Relaxed crystal structures

Ni3Ta7O19 (P63/m), relaxed in r2SCAN:
{"group": "P6_3/m", "cell": {"a": 6.226, "c": 20.129}, "sites": [["Ni", "6g", 0.5, 0, 0], ["Ta", "2b", 0, 0, 0], ["Ta", "12i", 0.3061, 0.9712, 0.1562], ["O", "12i", 0.2277, 0.9363, 0.0559], ["O", "12i", 0.4208, 0.3326, 0.1526], ["O", "6h", 0.2867, 0.9266, 0.25], ["O", "4e", 0, 0, 0.1621], ["O", "4f", "1/3", "2/3", 0.1408]]}

RuTaO5 (Pbam), relaxed in r2SCAN:
{"group": "Pbam", "cell": {"a": 6.113, "b": 7.276, "c": 7.575}, "sites": [["Ru", "4g", 0.2284, 0.103, 0], ["Ta", "4h", 0.226, 0.125, 0.5], ["O", "4g", 0.8958, 0.1436, 0], ["O", "4h", 0.8919, 0.1429, 0.5], ["O", "2c", 0, 0.5, 0], ["O", "2d", 0, 0.5, 0.5], ["O", "8i", 0.2139, 0.1296, 0.2473]]}

Cr3Ta7O19 (Pm), relaxed in r2SCAN:
{"group": "Pm", "cell": {"a": 6.189, "b": 20.415, "c": 6.215, "beta": 118.13}, "sites": [["Cr", "2c", 0, 0.2427, 0], ["Cr", "2c", 0.4745, 0.2525, 0.9956], ["Cr", "2c", 0.5029, 0.2533, 0.5397], ["Ta", "2c", 0.0218, 0.092, 0.8116], ["Ta", "2c", 0.3067, 0.0927, 0.4628], ["Ta", "2c", 0.3186, 0.4073, 0.78], ["Ta", "2c", 0.6553, 0.0928, 0.1771], ["Ta", "2c", 0.6675, 0.4084, 0.4938], ["Ta", "2c", 0.9525, 0.4068, 0.1445], ["Ta", "2c", 0.9789, 0.2501, 0.4845], ["O", "1a", 0.0616, 0, 0.842], ["O", "1a", 0.2872, 0, 0.4138], ["O", "1a", 0.6259, 0, 0.1794], ["O", "1b", 0.35, 0.5, 0.7736], ["O", "1b", 0.6924, 0.5, 0.5505], ["O", "1b", 0.9226, 0.5, 0.1202], ["O", "2c", 0.0339, 0.1895, 0.755], ["O", "2c", 0.1001, 0.4021, 0.9248], ["O", "2c", 0.2188, 0.1919, 0.4328], ["O", "2c", 0.2662, 0.3075, 0.7061], ["O", "2c", 0.3174, 0.1085, 0.1466], ["O", "2c", 0.3189, 0.4039, 0.3986], ["O", "2c", 0.3981, 0.0965, 0.8131], ["O", "2c", 0.5792, 0.4038, 0.1436], ["O", "2c", 0.6574, 0.0954, 0.5572], ["O", "2c", 0.6589, 0.3914, 0.811], ["O", "2c", 0.7116, 0.1927, 0.2483], ["O", "2c", 0.748, 0.3107, 0.52], ["O", "2c", 0.8767, 0.0989, 0.0325], ["O", "2c", 0.9508, 0.3079, 0.2104], ["O", "2c", 0.987, 0.4157, 0.4847], ["O", "2c", 0.9877, 0.084, 0.4711]]}

FeTaO4 (Pmc21), relaxed in r2SCAN:
{"group": "Pmc2_1", "cell": {"a": 6.012, "b": 3.898, "c": 6.159}, "sites": [["Fe", "2a", 0, 0.2286, 0], ["Ta", "2b", 0.5, 0.4516, 0.2567], ["O", "2a", 0, 0.0111, 0.2542], ["O", "2b", 0.5, 0.016, 0.7552], ["O", "4c", 0.2836, 0.489, 0.0053]]}

Fe7Ta3O18 (P312), relaxed in r2SCAN:
{"group": "P312", "cell": {"a": 5.555, "c": 12.573}, "sites": [["Ta", "1c", "1/3", "2/3", 0], ["Ta", "1e", "2/3", "1/3", 0], ["Ta", "1b", 0, 0, 0.5], ["Fe", "1f", "2/3", "1/3", 0.5], ["Fe", "6l", 0.3319, 0.0025, 0.2601], ["O", "6l", 0.4167, -0.0016, 0.0887], ["O", "6l", 0.3256, 0.0767, 0.4099], ["O", "2g", 0, 0, 0.2264], ["O", "2h", "1/3", "2/3", 0.27], ["O", "2i", "2/3", "1/3", 0.2478]]}

Fe5Ta3O15 (C2/c), relaxed in r2SCAN:
{"group": "C2/c", "cell": {"a": 15.893, "b": 5.612, "c": 13.011, "beta": 104.06}, "sites": [["Ta", "4c", 0.25, 0.25, 0], ["Ta", "8f", 0.4465, 0.2514, -0.0026], ["Fe", "4e", 0, 0.0847, 0.25], ["Fe", "8f", 0.2922, 0.5894, 0.2183], ["Fe", "8f", 0.3998, 0.086, 0.2518], ["O", "8f", 0.2649, 0.544, 0.0768], ["O", "8f", 0.3687, 0.145, 0.0891], ["O", "8f", 0.165, 0.1506, 0.0866], ["O", "8f", 0.4904, 0.5441, 0.0877], ["O", "8f", 0.0441, 0.5358, 0.0889], ["O", "4e", 0, 0.7606, 0.25], ["O", "8f", 0.305, 0.2629, 0.2637], ["O", "8f", 0.3972, 0.7603, 0.2335]]}

FeTaO4 (Cm), relaxed in r2SCAN:
{"group": "Cm", "cell": {"a": 5.589, "b": 9.073, "c": 8.983, "beta": 90.01}, "sites": [["Fe", "2a", 0, 0, 0], ["Fe", "4b", 0.0036, 0.3348, 0.9198], ["Ta", "2a", 0.7438, 0, 0.6357], ["Ta", "4b", 0.1528, 0.1713, 0.3572], ["O", "2a", 0.0612, 0, 0.2228], ["O", "2a", 0.2302, 0, 0.4807], ["O", "2a", 0.6666, 0, 0.0037], ["O", "2a", 0.9761, 0, 0.7731], ["O", "4b", 0.0461, 0.353, 0.7198], ["O", "4b", 0.1903, 0.1733, 0.9786], ["O", "4b", 0.3172, 0.3358, 0.4731], ["O", "4b", 0.4468, 0.1942, 0.2499]]}

AlTaO4 (Cm), no spin, relaxed in r2SCAN:
{"group": "Cm", "cell": {"a": 5.338, "b": 9.083, "c": 8.672, "beta": 91.1}, "sites": [["Al", "2a", 0, 0, 0], ["Al", "4b", -0.0009, 0.3344, 0.9408], ["Ta", "2a", 0.702, 0, 0.6484], ["Ta", "4b", 0.1659, 0.1692, 0.3616], ["O", "2a", 0.0573, 0, 0.221], ["O", "2a", 0.2935, 0, 0.482], ["O", "2a", 0.6537, 0, 0.0101], ["O", "2a", 0.9639, 0, 0.7824], ["O", "4b", 0.0231, 0.3501, 0.7412], ["O", "4b", 0.1741, 0.1725, 0.9848], ["O", "4b", 0.3288, 0.3359, 0.4795], ["O", "4b", 0.4599, 0.1954, 0.2422]]}

FeTaO4 (Pca21), relaxed in r2SCAN:
{"group": "Pca2_1", "cell": {"a": 5.66, "b": 9.346, "c": 5.002}, "sites": [["Fe", "4a", 0.0967, 0.103, 0], ["Ta", "4a", 0.5703, 0.3621, 0.9909], ["O", "4a", 0.3709, 0.0088, 0.1627], ["O", "4a", 0.3621, 0.2418, 0.8256], ["O", "4a", 0.6415, 0.2667, 0.3223], ["O", "4a", 0.1272, 0.5091, 0.6646]]}

Fe2Ta4O13 (C2/c), relaxed in r2SCAN:
{"group": "C2/c", "cell": {"a": 34.878, "b": 4.97, "c": 5.443, "beta": 97.5}, "sites": [["Fe", "8f", 0.2282, 0.2306, 0.2317], ["Ta", "8f", 0.0506, 0.2531, 0.356], ["Ta", "8f", 0.1292, 0.2467, 0.0718], ["O", "4e", 0, 0.3907, 0.25], ["O", "8f", 0.04, 0.0549, 0.6237], ["O", "8f", 0.0735, 0.4294, 0.0469], ["O", "8f", 0.1064, 0.0724, 0.3807], ["O", "8f", 0.1407, 0.4441, 0.8035], ["O", "8f", 0.1793, 0.1109, 0.1766], ["O", "8f", 0.2433, 0.4997, 0.495]]}

Fe6Ta4O19 (P-31m), relaxed in r2SCAN:
{"group": "P-31m", "cell": {"a": 5.616, "c": 15.614}, "sites": [["Ta", "2c", "1/3", "2/3", 0], ["Ta", "2e", 0, 0, 0.3775], ["Fe", "6k", 0.3351, 0, 0.208], ["O", "6k", 0.4177, 0, 0.0707], ["O", "6k", 0.2983, 0, 0.3304], ["O", "4h", "1/3", "2/3", 0.2056], ["O", "2e", 0, 0, 0.1849], ["O", "1b", 0, 0, 0.5]]}

Fe6Ta4O19 (P-31m), relaxed in HSE06:
{"group": "P-31m", "cell": {"a": 5.631, "c": 15.631}, "sites": [["Ta", "2c", "1/3", "2/3", 0], ["Ta", "2e", 0, 0, 0.3777], ["Fe", "6k", 0.3349, 0, 0.2084], ["O", "6k", 0.4211, 0, 0.0704], ["O", "6k", 0.296, 0, 0.3304], ["O", "4h", "1/3", "2/3", 0.2057], ["O", "2e", 0, 0, 0.185], ["O", "1b", 0, 0, 0.5]]}
